Relaxed surfaces of LiAlRh2Fe2O8 (P43212)

Miller indices refer to the conventional cell with roughly a = 8.3 Å, c = 8.3 Å. A slab's termination, or an adsorbate's site, needn't be the most stable one. Unless it was free, the lattice is the bulk crystal's, which may come from another functional.

A (100) slab (8 Al, 16 Fe, 8 Li, 64 O and 16 Rh atoms, net moment 4 μB), relaxed in r2SCAN+U:
112
Lattice="8.2951 0 0 0 8.3192 0 0 0 30.9331" pbc="T T F"
Fe 7.777 0.344 7.666
O 7.543 6.671 8.044
O 5.232 0.048 8.079
O 3.056 2.126 8.073
Rh 5.05 2.071 8.148
O 1.26 8.145 8.068
Rh 3.209 0.099 8.188
Li 7.396 4.074 8.193
O 0.994 4.51 8.179
O 7.133 2.032 8.318
O 2.97 6.451 8.312
O 5.275 3.933 8.358
Al 1.044 6.287 8.409
Fe 1.971 3.28 9.145
Fe 6.216 7.231 9.274
O 3.14 8.311 10.149
Al 7.303 2.065 10.201
O 1.056 6.329 10.243
Li 1.058 0.057 10.305
O 7.244 0.158 10.335
O 0.883 2.127 10.25
O 5.366 2.106 10.336
O 7.212 3.988 10.307
Rh 5.216 4.126 10.28
O 5.124 6.137 10.309
Rh 3.097 6.284 10.313
O 3.148 4.246 10.438
Fe 0.004 5.185 11.33
Fe 4.177 1.084 11.38
O 7.318 2.012 12.184
O 0.981 0.055 12.327
Rh 1.071 2.075 12.301
O 3.073 2.269 12.333
O 5.042 4.166 12.343
O 3.1 6.06 12.343
Rh 7.235 8.299 12.332
O 1.208 4.102 12.405
Al 3.175 4.172 12.414
Li 5.166 6.217 12.39
O 7.232 6.278 12.443
O 5.208 8.303 12.51
Fe 6.217 3.103 13.379
Fe 2.084 7.252 13.398
O 1.068 2.119 14.337
O 3.101 4.161 14.293
Li 3.13 2.086 14.413
O 7.091 8.247 14.395
O 3.261 8.313 14.435
Al 5.134 8.313 14.38
O 5.221 1.905 14.462
Rh 1.076 4.137 14.464
O 7.335 4.196 14.455
Rh 7.228 6.215 14.474
O 5.227 6.408 14.474
O 0.991 6.169 14.6
Fe 8.294 1.027 15.464
Fe 4.146 5.213 15.469
O 5.139 0.071 16.333
Rh 3.08 0.024 16.459
O 3.187 2.043 16.478
Rh 5.224 2.103 16.469
Li 7.277 4.154 16.52
O 1.074 4.334 16.471
O 7.408 6.245 16.498
O 2.943 6.312 16.538
O 1.079 8.15 16.459
O 7.249 2.078 16.64
O 5.215 4.121 16.596
Al 0.986 6.245 16.553
Fe 6.232 7.306 17.535
Fe 2.07 3.136 17.554
O 1.06 6.255 18.423
Li 1.019 0.022 18.544
O 5.355 2.137 18.528
Al 7.322 2.067 18.519
O 3.085 8.281 18.49
O 7.247 0.179 18.59
O 0.895 2.073 18.59
O 7.22 3.97 18.6
Rh 5.218 4.164 18.632
O 5.129 6.184 18.606
Rh 3.088 6.26 18.601
O 3.17 4.227 18.75
Fe 4.152 1.054 19.603
Fe 0.029 5.155 19.553
O 7.295 1.993 20.495
O 0.976 0.102 20.624
O 3.065 2.252 20.626
O 1.218 4.133 20.597
O 3.097 6.081 20.598
Li 5.206 6.183 20.628
Rh 7.245 8.274 20.62
Rh 1.069 2.113 20.653
O 5.03 4.112 20.683
Al 3.155 4.174 20.732
O 5.204 8.23 20.69
O 7.288 6.247 20.784
Fe 2.068 7.327 21.659
Fe 6.118 2.96 21.788
Al 5.192 8.272 22.524
O 1.127 2.306 22.575
O 2.986 4.208 22.615
O 7.117 8.107 22.621
Li 3.248 2.166 22.74
Rh 7.356 6.14 22.745
O 5.141 1.729 22.754
Rh 0.902 4.168 22.785
O 7.203 4.114 22.86
O 1.084 6.191 22.854
O 5.408 6.413 22.865
O 3.395 7.888 22.889
Fe 3.629 5.896 23.267

A (100) slab (8 Al, 16 Fe, 8 Li, 64 O and 16 Rh atoms, net moment 0.1 μB), relaxed in r2SCAN+U with the first 52 atoms held:
112
Lattice="8.2951 0 0 0 8.3192 0 0 0 30.0378" pbc="T T F"
Li 1.017 0 11.439
Al 7.32 2.08 11.397
O 5.359 2.152 11.409
O 7.229 0.175 11.494
O 0.896 2.089 11.466
O 7.223 3.985 11.488
Rh 5.219 4.183 11.497
O 5.106 6.203 11.49
Rh 3.072 6.263 11.493
O 3.16 4.231 11.633
Fe 4.151 1.064 12.494
Fe 0.004 5.176 12.497
O 7.308 2.008 13.358
O 0.959 0.036 13.501
Rh 1.072 2.056 13.494
O 3.076 2.255 13.503
O 5.044 4.15 13.525
O 3.081 6.064 13.497
Rh 7.22 8.296 13.498
O 1.211 4.088 13.582
Al 3.172 4.16 13.594
Li 5.165 6.239 13.552
O 7.227 6.276 13.611
O 5.192 0.009 13.673
Fe 6.223 3.096 14.566
Fe 2.072 7.256 14.573
Al 5.123 0 15.544
O 1.069 2.116 15.528
O 3.103 4.169 15.465
O 5.214 1.905 15.641
Li 3.131 2.08 15.586
Rh 1.075 4.136 15.641
O 7.336 4.196 15.638
Rh 7.224 6.216 15.644
O 5.22 6.414 15.636
O 7.084 8.247 15.556
O 3.252 8.31 15.613
O 0.987 6.168 15.78
Fe 8.292 1.016 16.642
Fe 4.144 5.223 16.644
O 5.135 0.072 17.506
Rh 3.076 0.023 17.642
O 3.189 2.044 17.648
Rh 5.223 2.103 17.645
O 1.067 4.335 17.645
Li 7.278 4.16 17.7
Al 0.975 6.239 17.742
O 7.399 6.248 17.673
O 2.937 6.311 17.73
O 1.072 8.144 17.65
O 7.251 2.071 17.821
O 5.216 4.123 17.758
Li 3.054 2.088 7.274
O 1.033 2.154 7.314
O 2.986 4.127 7.31
O 7.48 4.337 7.319
O 5.215 6.443 7.324
O 7.018 8.222 7.315
O 3.356 0.099 7.439
O 5.101 1.814 7.43
Rh 1.068 4.083 7.44
Rh 7.23 6.23 7.424
Al 5.189 8.281 7.491
O 0.919 6.082 7.553
Fe 8.265 1.004 8.261
Fe 4.127 5.202 8.252
Rh 5.212 2.092 9.334
O 1.075 8.163 9.345
Rh 3.081 0.021 9.351
O 5.134 0.054 9.359
O 3.2 2.019 9.431
O 5.207 4.12 9.442
Li 7.244 4.125 9.391
O 1.061 4.333 9.374
O 7.409 6.24 9.37
Al 1.021 6.282 9.397
O 2.961 6.315 9.437
O 7.231 2.068 9.521
Fe 2.084 3.131 10.446
Fe 6.241 7.282 10.464
O 1.043 6.213 11.296
O 3.049 8.281 11.427
Fe 2.048 3.122 18.675
Fe 6.236 7.317 18.718
O 1.062 6.205 19.605
Li 1.044 0.071 19.746
O 0.911 2.115 19.72
Al 7.356 2.109 19.703
O 5.334 2.162 19.691
O 3.048 8.27 19.672
O 7.237 0.198 19.838
O 7.217 3.987 19.76
Rh 5.227 4.194 19.796
O 5.142 6.235 19.83
Rh 3.088 6.266 19.791
O 3.177 4.231 19.852
Fe 4.056 1.061 20.78
Fe 0.035 5.076 20.795
O 7.364 2.047 21.643
Al 3.157 4.191 21.69
Rh 7.323 0.026 21.805
O 1.013 0.137 21.857
Rh 1.143 2.161 21.918
O 5.015 4.193 21.898
O 3.164 6.054 21.869
Li 5.208 6.273 21.87
O 5.275 0.396 22.048
O 3.194 2.354 21.953
O 1.33 4.215 21.955
O 7.673 6.337 22.055
Fe 5.582 2.408 22.394
Fe 1.399 6.662 22.384

A (001) slab (8 Al, 16 Fe, 8 Li, 64 O and 16 Rh atoms), relaxed in r2SCAN+U:
112
Lattice="8.2951 0 0 0 8.2951 0 0 0 31.0258" pbc="T T F"
Fe 4.789 1.676 7.704
O 5.23 3.503 7.888
O 6.717 1.182 7.983
O 5.108 7.01 8.141
O 3.115 0.918 8.239
Rh 7.215 3.172 8.234
Li 1.101 1.09 8.257
O 0.879 3.026 8.297
O 3.253 5.212 8.293
Rh 3.048 7.179 8.268
O 7.06 5.129 8.377
Al 5.12 5.213 8.428
O 1.149 7.362 8.451
Fe 2.013 4.114 9.243
Fe 6.212 8.149 9.207
O 7.168 3.179 10.2
O 2.972 7.321 10.214
O 5.105 1.028 10.346
Rh 3.075 1.07 10.289
O 5.213 5.162 10.256
Rh 7.226 5.22 10.346
O 7.399 7.236 10.348
Al 0.953 7.323 10.276
O 1.039 0.912 10.351
Li 5.155 3.128 10.42
O 0.983 5.359 10.377
O 3.093 3.075 10.474
Fe 8.285 2.084 11.355
Fe 4.135 6.223 11.378
O 1.11 7.223 12.196
O 3.16 1.216 12.321
Rh 5.218 1.071 12.369
O 5.047 3.099 12.408
Al 3.165 3.169 12.382
O 3.098 5.04 12.397
Rh 1.079 5.223 12.411
O 7.348 5.213 12.394
O 5.213 7.339 12.442
Li 7.29 7.278 12.4
O 1.197 3.163 12.453
O 7.222 1.081 12.56
Fe 2.076 0.013 13.41
Fe 6.22 4.153 13.469
O 3.072 3.08 14.292
O 5.36 0.998 14.408
O 1.072 5.113 14.435
Al 7.319 0.985 14.47
O 0.894 1.051 14.459
O 7.307 2.943 14.542
Rh 1.069 3.079 14.489
Li 3.126 5.164 14.482
O 3.188 7.238 14.516
Rh 5.222 7.232 14.457
O 7.252 7.409 14.481
O 5.204 5.229 14.651
Fe 4.148 2.079 15.491
Fe 0 6.226 15.535
O 7.239 1.082 16.375
Li 1.021 1.016 16.544
O 0.96 3.09 16.51
O 5.19 3.262 16.545
O 5.135 7.091 16.484
Rh 3.079 7.226 16.537
O 3.076 0.965 16.591
Rh 7.22 3.085 16.569
Al 5.124 5.133 16.556
O 7.083 5.145 16.618
O 3.253 5.199 16.567
O 1.076 7.227 16.734
Fe 6.223 0.005 17.556
Fe 2.072 4.16 17.616
O 5.221 5.228 18.466
O 1.05 0.892 18.629
Rh 3.069 1.076 18.615
O 5.094 1.066 18.632
Li 5.153 3.13 18.626
O 7.23 3.192 18.584
O 7.396 7.247 18.618
Al 0.983 7.316 18.644
O 2.951 7.311 18.573
Rh 7.224 5.219 18.657
O 0.988 5.363 18.705
O 3.037 3.075 18.83
Fe 0.013 2.076 19.648
Fe 4.158 6.231 19.67
O 3.164 1.211 20.649
O 1.054 7.222 20.551
Li 7.288 7.275 20.605
Rh 5.217 1.073 20.679
O 5.044 3.088 20.677
Al 3.194 3.176 20.749
O 3.109 5.059 20.675
Rh 1.073 5.217 20.737
O 7.338 5.175 20.679
O 7.229 1.014 20.77
O 1.175 3.174 20.812
O 5.275 7.326 20.826
Fe 6.23 4.001 21.819
Fe 2.135 8.262 21.783
O 5.383 0.982 22.649
Al 7.323 1.066 22.598
O 2.999 3.214 22.575
O 0.895 1.064 22.733
O 3.269 7.174 22.729
Rh 1.1 3.031 22.758
O 1.032 5.066 22.787
Li 3.047 5.238 22.769
Rh 5.228 7.32 22.792
O 7.334 2.863 22.885
O 5.725 5.33 23.043
O 7.212 7.651 23.138
Fe 7.654 5.824 23.322

A (101) slab (8 Al, 16 Fe, 8 Li, 64 O and 16 Rh atoms, net moment 2.2 μB), relaxed in r2SCAN+U:
112
Lattice="8.2951 0 0 0 11.7481 0 0 0 26.293" pbc="T T F"
O 7.485 5.097 7.268
O 2.664 5.13 7.359
Rh 5.168 1.895 7.497
O 3.253 2.19 7.557
Al 0.849 5.107 7.704
O 6.96 1.064 7.789
O 4.548 0.155 8.125
O 5.13 3.675 8.591
Fe 8.256 2.023 8.748
O 1.015 3.627 8.699
Rh 3.058 3.694 8.733
Fe 6.271 5.194 8.651
O 1.066 6.558 8.706
Rh 3.07 6.588 8.744
O 1.269 9.734 8.698
Fe 6.223 11.09 8.681
O 1.294 0.707 8.813
O 5.082 6.673 8.803
O 5.315 9.494 8.779
Al 3.067 0.856 8.924
Li 3.292 9.661 8.927
Fe 0.244 8.243 9.038
O 3.248 2.197 10.144
O 3.029 5.21 10.125
O 3.218 8.075 10.128
O 3.118 11.186 10.14
Rh 5.254 8.119 10.15
Rh 1.108 11.001 10.158
O 7.35 11.056 10.226
O 7.192 2.216 10.333
Li 5.195 2.495 10.279
Li 1.007 5.178 10.343
O 7.247 5.245 10.363
O 7.231 7.989 10.373
Al 7.315 6.656 11.638
O 1.001 0.603 11.741
Rh 7.235 0.719 11.68
Fe 2.107 2.211 11.689
O 0.981 3.733 11.731
Rh 7.238 3.713 11.665
Fe 4.155 5.204 11.699
O 0.9 6.623 11.736
O 5.355 6.701 11.679
Fe 2.078 8.11 11.661
O 5.234 9.498 11.668
Li 7.279 9.56 11.663
O 1.085 9.726 11.738
Fe 4.179 11.062 11.712
O 5.236 0.879 11.809
O 5.214 3.639 11.83
O 7.314 5.246 13.014
O 7.093 2.205 13.078
Al 5.143 2.276 13.133
Rh 1.075 5.176 13.149
O 7.22 7.954 13.061
Rh 5.222 8.096 13.144
O 7.422 11.042 13.125
O 3.274 2.229 13.168
O 3.073 5.318 13.232
Al 0.995 10.996 13.16
O 2.946 11.066 13.215
O 3.167 8.026 13.279
O 1.088 0.645 14.484
O 1.066 9.632 14.463
Rh 3.087 0.804 14.613
O 5.148 0.921 14.552
Fe 0.032 2.21 14.581
O 5.233 3.546 14.555
Li 3.131 3.712 14.63
O 1.087 3.774 14.625
Fe 6.225 5.161 14.632
O 1.208 6.571 14.614
O 5.048 6.649 14.557
Fe 0.008 8.068 14.594
O 5.129 9.538 14.562
Rh 3.09 9.559 14.628
Fe 6.255 11.061 14.604
Al 3.167 6.616 14.655
O 3.083 5.283 15.92
O 3.1 8.027 15.93
Li 5.155 8.094 15.95
Li 1.048 10.777 16.014
O 3.045 11.056 15.96
O 3.203 2.216 16.067
Rh 5.255 2.271 16.135
Rh 1.107 5.153 16.142
O 7.396 11.075 16.149
O 7.265 2.086 16.153
O 7.366 5.197 16.165
O 7.176 8.061 16.168
Fe 4.391 5.028 17.255
Al 7.214 0.668 17.369
Li 7.44 3.611 17.366
O 5.442 0.816 17.48
O 1.167 3.778 17.514
O 0.935 6.599 17.49
Rh 7.217 6.684 17.549
Fe 4.109 11.249 17.545
Fe 2.075 2.181 17.612
O 5.416 3.538 17.595
O 5.214 6.714 17.587
Fe 2.123 8.078 17.642
O 5.163 9.645 17.594
Rh 7.205 9.578 17.56
O 0.983 9.597 17.702
O 0.4 1.369 18.168
O 2.812 0.459 18.504
Al 4.997 8.165 18.589
O 7.4 11.081 18.736
Rh 1.02 11.377 18.796
O 6.812 8.141 18.934
O 3.337 8.174 19.025

A (101) slab (8 Al, 16 Fe, 8 Li, 64 O and 16 Rh atoms, net moment 0.2 μB), relaxed in r2SCAN+U:
112
Lattice="8.2951 0 0 0 11.7481 0 0 0 26.293" pbc="T T F"
O 7.485 5.17 7.264
O 2.65 5.136 7.362
Rh 5.147 1.878 7.507
O 3.23 2.177 7.557
Al 0.844 5.105 7.706
O 6.951 1.058 7.781
O 4.525 0.131 8.128
O 5.119 3.659 8.586
Fe 8.264 1.992 8.747
O 0.996 3.624 8.694
Rh 3.046 3.688 8.733
Fe 6.256 5.174 8.651
O 1.05 6.598 8.682
Rh 3.078 6.601 8.734
O 5.415 9.457 8.707
Fe 6.222 11.108 8.687
O 1.279 0.651 8.77
O 5.089 6.661 8.766
O 1.196 9.592 8.771
Al 3.042 0.835 8.919
Fe 0.095 8.184 8.904
Li 3.354 9.648 8.938
O 3.229 2.178 10.136
O 3.022 5.218 10.119
O 3.254 8.075 10.129
Rh 5.279 8.112 10.143
O 3.109 11.158 10.14
Rh 1.091 10.977 10.176
O 7.339 11.054 10.245
O 7.193 2.207 10.328
Li 5.185 2.478 10.278
Li 1.018 5.154 10.355
O 7.257 5.252 10.354
O 7.273 7.995 10.364
Al 7.331 6.648 11.645
O 1.007 0.589 11.731
Rh 7.237 0.719 11.688
Fe 2.107 2.2 11.69
O 0.986 3.725 11.727
Rh 7.243 3.711 11.656
Fe 4.161 5.21 11.687
O 0.918 6.63 11.719
O 5.37 6.707 11.682
Fe 2.109 8.111 11.67
O 5.244 9.488 11.67
Li 7.286 9.566 11.682
Fe 4.183 11.052 11.71
O 5.237 0.876 11.815
O 5.216 3.641 11.814
O 1.087 9.699 11.754
O 7.331 5.243 13.002
O 7.097 2.216 13.078
Al 5.149 2.286 13.13
Rh 1.09 5.177 13.139
O 7.237 7.949 13.057
O 7.428 11.039 13.13
O 3.281 2.233 13.163
O 3.089 5.323 13.236
Rh 5.238 8.095 13.154
Al 1.001 10.985 13.162
O 2.95 11.056 13.215
O 3.183 8.028 13.291
O 1.089 0.648 14.478
O 5.235 3.572 14.539
O 1.068 9.631 14.479
Rh 3.09 0.804 14.605
O 5.155 0.935 14.562
Fe 0.035 2.22 14.583
Li 3.139 3.706 14.611
O 1.096 3.784 14.623
Fe 6.256 5.161 14.623
O 1.222 6.565 14.611
Al 3.183 6.624 14.648
O 5.066 6.642 14.574
Fe 0.014 8.062 14.605
O 5.134 9.546 14.566
Rh 3.095 9.561 14.637
Fe 6.255 11.072 14.603
O 3.126 5.277 15.929
O 3.11 8.02 15.939
Li 5.165 8.118 15.938
O 3.191 2.218 16.048
Li 1.038 10.794 16.015
O 3.045 11.065 15.965
Rh 5.238 2.294 16.117
Rh 1.131 5.16 16.15
O 7.257 2.113 16.153
O 7.401 5.197 16.164
O 7.17 8.054 16.174
O 7.376 11.093 16.157
Al 7.189 0.688 17.374
Li 7.501 3.624 17.355
Fe 4.242 5.088 17.389
O 5.426 0.872 17.523
O 5.343 3.68 17.522
O 0.942 6.611 17.527
Fe 4.117 11.28 17.546
Fe 2.075 2.164 17.605
O 1.267 3.815 17.586
O 5.197 6.674 17.611
Rh 7.225 6.671 17.559
Fe 2.109 8.098 17.642
O 5.144 9.647 17.599
Rh 7.193 9.584 17.56
O 0.971 9.613 17.707
O 0.377 1.393 18.165
O 2.804 0.465 18.512
Al 4.992 8.167 18.587
O 7.378 11.095 18.736
Rh 0.999 11.394 18.786
O 6.798 8.136 18.931
O 3.337 8.102 19.029

A (102) slab (12 Al, 24 Fe, 12 Li, 96 O and 24 Rh atoms, net moment 0.9 μB), relaxed in r2SCAN+U:
168
Lattice="8.2951 0 0 0 18.5592 0 0 0 26.4191" pbc="T T F"
O 5.269 13.735 7.136
Li 5.403 18.546 7.26
O 7.296 18.487 7.303
Li 7.097 13.645 7.439
Fe 4.376 15.174 7.901
O 5.261 7.21 7.979
O 7.169 11.897 8.052
Rh 5.214 12.064 8.122
O 0.966 16.337 8.053
Rh 7.292 16.699 8.085
O 5.234 16.853 8.165
O 7.123 2.748 8.312
O 3.228 11.93 8.286
Fe 6.016 8.69 8.79
Fe 1.814 17.911 8.777
Rh 7.259 1.021 8.943
O 5.214 0.771 8.977
Rh 5.153 5.683 9.006
O 1.319 10.146 8.989
O 4.936 10.241 8.963
O 7.44 14.801 8.957
O 0.917 1.001 9.101
O 3.277 5.418 9.06
O 7.052 5.448 9.078
O 2.869 14.827 9.102
Al 0.972 14.921 9.23
Al 3.128 10.316 9.251
Fe 0.066 11.528 9.413
Fe 4.293 2.244 9.753
O 1.056 13.158 9.783
O 7.076 17.6 9.816
Al 7.294 3.813 9.866
Rh 1.151 8.39 9.949
O 3.134 8.589 9.929
O 5.115 12.914 9.888
Al 5.102 17.699 9.866
O 0.848 3.752 10.036
O 5.345 3.836 10.004
O 7.422 8.357 10.026
Rh 3.064 12.992 9.982
O 3.272 17.633 9.975
Fe 2.073 5.109 10.396
Fe 6.241 14.398 10.399
O 7.265 2.037 10.758
O 5.201 6.404 10.83
Li 7.364 6.479 10.783
O 1.055 15.766 10.833
O 5.137 15.955 10.824
Rh 1.019 1.929 10.868
Li 5.218 11.131 10.918
O 7.265 11.092 10.942
O 3.133 11.18 10.855
Rh 3.077 15.833 10.902
O 1.108 6.64 11.001
O 3.004 1.96 11.102
Fe 4.152 7.943 11.352
Fe 8.26 17.226 11.357
O 5.266 18.468 11.625
O 7.198 4.594 11.677
O 1.03 0.132 11.85
Li 3.108 0.052 11.785
Rh 5.206 4.646 11.839
O 1.011 9.097 11.767
Rh 7.264 9.259 11.815
O 3.049 13.999 11.766
Li 1.034 13.946 11.861
O 3.142 4.543 11.972
O 5.259 9.327 12.038
O 7.211 13.983 11.954
Fe 6.21 1.437 12.257
Fe 2.077 10.692 12.324
O 1.173 2.744 12.742
O 5.019 2.838 12.741
Al 1.001 7.353 12.743
O 7.426 7.455 12.724
Rh 7.226 12.112 12.698
O 3.184 16.744 12.692
Rh 5.213 16.764 12.717
Al 3.135 2.772 12.779
O 2.965 7.431 12.811
O 5.204 11.976 12.802
O 0.954 12.128 12.763
O 7.228 16.594 12.779
Fe 8.268 4.211 13.175
Fe 4.121 13.481 13.244
O 3.081 1.097 13.64
O 1.057 5.716 13.617
O 7.112 10.261 13.608
Al 7.283 14.92 13.64
Rh 1.065 0.928 13.702
O 7.331 0.947 13.727
Rh 3.078 5.58 13.722
O 5.101 5.564 13.656
O 3.278 10.236 13.695
Al 5.149 10.339 13.676
O 0.871 14.853 13.678
O 5.321 14.947 13.677
Fe 6.225 7 14.095
Fe 2.063 16.254 14.162
O 1.112 8.365 14.381
O 7.29 13.148 14.447
O 3.064 3.709 14.465
Li 5.182 3.746 14.558
Rh 3.117 8.433 14.604
Rh 1.058 13.045 14.58
O 5.177 17.559 14.569
Li 7.256 17.64 14.634
O 7.197 3.692 14.653
O 5.158 8.594 14.652
O 3.051 13.097 14.742
O 1.118 17.783 14.794
Fe 4.112 0.465 15.062
Fe 0.005 9.748 15.067
O 7.152 15.732 15.317
O 5.256 11.052 15.418
Rh 7.225 1.858 15.517
Li 1.07 6.56 15.501
O 3.117 6.6 15.477
O 0.99 1.737 15.595
O 5.202 1.925 15.586
O 7.281 6.511 15.565
Li 3.216 11.212 15.636
O 1.054 11.287 15.589
Rh 5.167 15.763 15.551
O 3.118 15.654 15.661
Fe 2.093 3.294 16.02
Fe 6.22 12.582 16.023
O 7.42 0.058 16.444
Rh 7.211 4.7 16.437
O 3.275 9.335 16.393
O 1.198 13.855 16.415
O 4.996 13.94 16.383
O 0.967 4.777 16.531
O 7.282 9.102 16.49
Rh 5.299 9.302 16.47
O 2.928 0.092 16.603
O 5.204 4.533 16.636
Al 3.146 13.879 16.554
Al 0.954 18.552 16.553
Fe 0.146 15.447 16.666
Fe 4.214 6.163 17.006
Al 5.119 2.77 17.189
Al 7.276 7.376 17.168
O 7.017 2.864 17.317
O 2.905 12.243 17.341
O 5.064 16.69 17.318
O 5.467 7.546 17.43
Rh 1.005 12.008 17.413
O 7.425 12.273 17.359
O 1.066 16.92 17.442
O 3.292 2.89 17.463
O 0.788 7.45 17.456
Rh 3.111 16.67 17.476
Fe 1.869 9.001 17.629
Fe 5.962 18.34 17.642
O 7.375 5.761 18.133
O 2.976 14.944 18.107
O 1.087 0.838 18.254
Rh 3.144 0.992 18.334
Rh 1.066 5.628 18.297
O 5.113 1.355 18.366
O 3.021 5.795 18.367
O 1.113 10.482 18.44
Fe 0.228 2.517 18.518
Li 2.949 4.046 18.98
O 3.149 17.764 19.116
Li 1.255 17.705 19.159
O 1.121 3.957 19.284
